Relaxed structures from a DFT study of the aqueous cleavage of the Si-N bond of Si(NH2)3-NHSi(OH)3 (a cluster model of silicon nitride) by H3PO4; 3 further explicit waters

They can include metastable forms and fragments. Learned potentials proposed many of the starting structures.

The reactants' complex (19 H, 4 N, 10 O, 1 P and 2 Si atoms, singlet), relaxed in B3LYP-D4 in a continuum of water:
36
pbc="F F F"
N 2.518 -1.371 -0.002
Si 1.414 -0.55 -1.02
N -0.02 -1.679 -1.076
N 1.697 -0.273 -2.69
N 0.981 0.926 -0.301
Si 0.132 2.271 -0.967
O -0.135 1.906 -2.553
O 0.946 3.687 -0.788
O -1.27 2.585 -0.206
O -3.746 -0.924 2.072
P -2.334 -0.413 1.505
O -2.673 0.377 0.267
O -1.838 0.552 2.666
O -1.38 -1.569 1.337
O -2.185 -0.3 -2.34
O 0.765 0.932 2.743
O 1.104 -1.73 2.512
H 0.46 1.196 -2.899
H 2.817 -2.308 -0.28
H -0.493 -1.735 -0.137
H 0.205 -2.638 -1.37
H 1.535 -1.038 -3.348
H 2.561 0.207 -2.947
H -1.715 0.5 -2.639
H 3.334 -0.844 0.313
H 1.832 3.754 -1.174
H -1.843 1.793 -0.007
H 1.095 0.974 0.719
H 0.179 -1.754 2.167
H -0.846 0.735 2.695
H 1.652 -1.698 1.692
H -0.763 -1.315 -1.715
H 1.117 1.356 3.541
H -2.456 -0.084 -1.414
H 1.03 -0.026 2.794
H -3.676 -1.503 2.85

The products' complex (19 H, 4 N, 10 O, 1 P and 2 Si atoms, singlet), relaxed in B3LYP-D4 in a continuum of water:
36
pbc="F F F"
N 2.487 3.701 -1.432
Si 1.737 2.226 -1.159
N 0.653 2.521 0.28
N 0.781 1.693 -2.464
N -0.81 -1.876 -1.172
Si -1.54 -0.36 -0.447
O -3.034 -0.782 0.041
O -0.508 0.109 0.664
O -1.753 0.67 -1.694
O 2.662 0.994 -0.614
P 2.629 -0.632 -0.538
O 4.034 -1.107 -0.398
O 1.859 -0.905 0.829
O 1.804 -1.109 -1.706
O -1.111 -0.275 3.249
O -0.922 -3.753 0.99
O -2.776 -2.198 2.346
H 0.185 -1.687 -1.456
H 2.841 4.282 -0.674
H -0.054 3.248 0.113
H 0.136 1.619 0.525
H 1.033 0.78 -2.85
H 0.563 2.355 -3.209
H -0.791 -2.643 -0.463
H 0.902 -0.556 0.817
H -0.873 -0.059 2.305
H -3.485 -2.502 2.932
H -1.539 0.522 3.595
H -1.578 -3.291 1.562
H -1.316 -2.226 -1.993
H 1.175 2.806 1.119
H 2.975 3.888 -2.307
H -0.095 -3.734 1.495
H -3.091 -1.316 0.874
H -0.928 1.119 -2.012
H -2.25 -1.523 2.852

An intermediate (19 H, 4 N, 10 O, 1 P and 2 Si atoms, singlet), relaxed in B3LYP-D4 in a continuum of water:
36
pbc="F F F"
N 0.502 0.634 2.944
Si 0.045 0.32 1.327
N 1.67 1.218 0.704
N -1.512 -0.679 1.979
N -0.943 1.338 0.326
Si -2.434 1.162 -0.504
O -3.692 1.91 0.252
O -2.902 -0.406 -0.549
O -2.294 1.822 -1.999
O 0.553 -1.123 0.611
P 1.206 -1.639 -0.742
O 1.469 -0.457 -1.645
O 2.588 -2.283 -0.257
O 0.381 -2.762 -1.3
O 3.952 -0.587 1.342
O -1.844 -1.831 -2.532
O -0.383 0.443 -3.343
H -0.055 0.38 3.754
H 1.319 1.178 3.204
H 1.706 2.22 0.913
H 1.743 1.098 -0.315
H -2.095 -1 1.193
H -1.228 -1.511 2.505
H -1.58 1.428 -2.562
H -2.121 -0.13 2.593
H -2.525 -0.98 -1.279
H 4.853 -0.359 1.061
H 0.349 0.136 -2.737
H -1.444 -1.099 -3.048
H -0.465 2.186 0.019
H 2.52 0.785 1.094
H -3.512 2.743 0.712
H -1.056 -2.25 -2.096
H 3.139 -1.675 0.307
H 4.051 -0.941 2.241
H 0.038 0.711 -4.172

An intermediate (19 H, 4 N, 10 O, 1 P and 2 Si atoms, singlet), relaxed in B3LYP-D4 in a continuum of water:
36
pbc="F F F"
N 1.196 -1.939 -0.036
Si -0.288 -1.084 -0.418
N 0.13 -1.402 -2.388
N -1.83 -1.881 -0.676
N -0.185 0.625 -0.744
Si 0.23 2.035 0.128
O 1.106 1.624 1.474
O -1.039 2.924 0.671
O 1.044 3.071 -0.843
O -2.153 -1.304 3.321
P -1.452 -0.309 2.475
O -2.427 0.787 1.864
O -0.45 0.556 3.346
O -0.618 -0.907 1.331
O 3.265 1.721 -1.674
O 3.044 0.025 0.489
O -3.751 0.05 -0.223
H 1.891 1.045 1.288
H 1.194 -2.408 0.869
H -0.568 -0.993 -3.018
H 0.178 -2.398 -2.627
H -2.155 -2.443 0.111
H -1.976 -2.413 -1.532
H -3.019 0.487 1.085
H 1.585 -2.576 -0.729
H -1.706 2.392 1.149
H 1.878 2.695 -1.225
H -0.323 0.861 -1.728
H -4.588 -0.4 -0.033
H 0.221 1.025 2.768
H 3.323 1.078 -0.926
H 1.031 -0.994 -2.655
H 2.438 -0.753 0.274
H 4.098 2.216 -1.648
H 3.791 -0.337 0.988
H -3.115 -0.674 -0.509

An intermediate (19 H, 4 N, 10 O, 1 P and 2 Si atoms, singlet), relaxed in B3LYP-D4 in a continuum of water:
36
pbc="F F F"
N -0.938 -0.426 2.25
Si -0.519 -1.05 0.47
N -1.549 -2.375 0.695
N 1.273 -1.133 0.944
N -0.062 -1.751 -1.333
Si 0.931 -0.776 -2.493
O 1.476 -1.816 -3.63
O 2.22 -0.31 -1.635
O 0.024 0.37 -3.155
O 0.391 2.526 0.379
P -0.895 2.021 -0.281
O -2.151 2.45 0.449
O -0.918 2.299 -1.781
O -0.832 0.395 -0.212
O 2.613 2.16 -0.986
O -3.544 0.761 1.94
O 1.513 1.274 2.418
H -0.35 0.355 2.565
H -0.854 -1.151 2.97
H -1.721 -3.099 0.003
H -0.969 -1.929 -1.785
H 1.53 -0.342 1.58
H 1.519 -2.008 1.423
H -0.36 1.152 -2.607
H 1.896 -1.034 0.123
H 2.393 0.669 -1.424
H 2.614 2.752 -1.753
H 1.139 1.84 1.683
H -4.107 0.231 1.356
H 0.353 -2.688 -1.238
H -2.094 -2.526 1.54
H 0.854 -2.201 -4.265
H -3.075 1.407 1.337
H 1.763 2.363 -0.489
H -1.922 -0.085 2.269
H 2.355 1.677 2.675

An intermediate (19 H, 4 N, 10 O, 1 P and 2 Si atoms, singlet), relaxed in B3LYP-D4 in a continuum of water:
36
pbc="F F F"
N -0.66 3.098 -0.914
Si 0.367 1.571 -0.205
N 0.179 2.22 1.407
N 1.637 1.911 -1.287
N 1.292 -0.022 0.51
Si 2.07 -1.261 -0.527
O 2.226 -2.619 0.352
O 1.247 -1.478 -1.898
O 3.526 -0.588 -0.813
O -0.902 0.595 -0.727
P -1.928 -0.476 -0.146
O -2.436 -1.314 -1.281
O -3.159 0.387 0.381
O -1.258 -1.186 1.01
O -2.431 1.931 2.382
O -0.211 -3.631 0.818
O -0.696 -3.259 -1.943
H -0.199 4.007 -0.803
H -0.851 2.985 -1.914
H -1.476 2.017 2.1
H 0.774 1.853 2.148
H 2.527 1.421 -1.287
H 1.656 2.729 -1.889
H 1.984 0.275 1.209
H 1.387 -3.105 0.588
H 0.529 -2.182 -1.951
H -1.409 -2.591 -1.757
H 0.541 -0.501 1.043
H -0.424 -4.203 1.57
H -2.94 0.961 1.18
H 0.174 3.237 1.488
H -1.575 3.173 -0.458
H -0.693 -2.769 0.966
H -2.408 1.449 3.223
H 4.102 -0.95 -1.503
H -0.561 -3.685 -1.073

An intermediate (19 H, 4 N, 10 O, 1 P and 2 Si atoms, singlet), relaxed in B3LYP-D4 in a continuum of water:
36
pbc="F F F"
N 0.988 0.06 2.78
Si 0.182 0.115 1.101
N 1.719 1.187 0.552
N -1.235 -1.001 1.813
N -0.914 1.346 0.633
Si -2.378 1.265 -0.277
O -3.553 1.994 0.605
O -2.773 -0.307 -0.505
O -2.223 2.083 -1.682
O 0.622 -1.141 0.153
P 1.532 -1.449 -1.183
O 1.642 -0.109 -1.915
O 2.863 -1.938 -0.631
O 0.737 -2.494 -1.943
O 3.194 -1.476 1.994
O -1.672 -1.485 -2.606
O -0.375 0.923 -3.251
H 0.445 -0.37 3.537
H 1.284 0.983 3.124
H 1.681 2.179 0.807
H 1.766 1.109 -0.483
H -1.93 -1.156 1.066
H -0.907 -1.925 2.114
H -1.529 1.741 -2.309
H -1.743 -0.586 2.602
H -2.366 -0.795 -1.287
H 4.067 -1.072 2.107
H 0.421 0.548 -2.76
H -1.36 -0.68 -3.069
H -0.501 2.278 0.565
H 2.621 0.832 0.889
H -4.425 2.118 0.201
H -0.816 -1.929 -2.344
H 3.108 -1.651 1.012
H 1.868 -0.512 2.66
H -0.038 1.315 -4.07
